Triclinic Ba2Ga2Al2Se3S5 from first principles

Ba2Ga2Al2Se3S5 was derived from BaGaAlS4 (P4/nbm; itself a constructed crystal) by replacing 37.5% of the S by Se in an ordered pattern.

How was it computed?
The geometry is from r2SCAN (our DFT code, 500 eV cutoff). Single-point runs followed with the hybrid HSE06 (VASP).

Computing times, on virtual CPUs of a shared AMD EPYC server
Method | k-points | One run
r2SCAN (our DFT code) | 3×3×4 | 2.4 min on 1 CPU
HSE06 (VASP) | 2×2×2 | not given
DD-r2SCANH (our DFT code) | 2×2×2 | 95 s on 1 CPU
One run is the wall time to compute the 14-atom cell from scratch, at fixed geometry with those k-points, plus any analysis of its bands, orbitals and charges, which differs between methods. One run of DD-r2SCANH (our DFT code) leaves out the run for its permittivity.

The formation energy's elemental references include the S8 molecule.

Where are the atoms?
The crystal is triclinic (P1). Its primitive cell in POSCAR format:
Ba2Ga2Al2Se3S5
1.0
7.9341 -0.0052 -0.0292
-0.0052 7.9423 0.0306
-0.0224 0.0235 6.0506
Al S Se Ga Ba
2 5 3 2 2
Direct
0.4988 0.9984 0.0012
0.9978 0.5005 0.9989
0.8435 0.6522 0.239
0.651 0.8446 0.7599
0.3469 0.8452 0.2455
0.344 0.151 0.7572
0.8426 0.3492 0.756
0.1609 0.6663 0.7458
0.1625 0.3341 0.2514
0.664 0.1619 0.2549
0.4943 0.9962 0.5061
0.9921 0.499 0.4973
0.9982 0.999 0.9932
0.5035 0.5023 0.9937

What does the calculation predict?
Property | Method and value
Band gap (eV) | r2SCAN gives 2.83, HSE06 gives 3.42
Formation energy (eV/atom) | r2SCAN gives −1.511
Volume per atom (Å³) | r2SCAN gives 27.23
Mean static permittivity | r2SCAN gives 8.4

In r2SCAN the gap is indirect; the valence edge is mainly Se p and S p. Local-orbital rev-vdW-DF2 in the program CP2K has no result, as its relaxation didn't settle in 14 steps.

What is known of its stability?
At 0 K, r2SCAN finds no imaginary vibration at the zone centre. Its r2SCAN energy of mixing from BaGaAlS4 and BaGaAlSe4 in the P4/nbm structure is +6 meV/atom.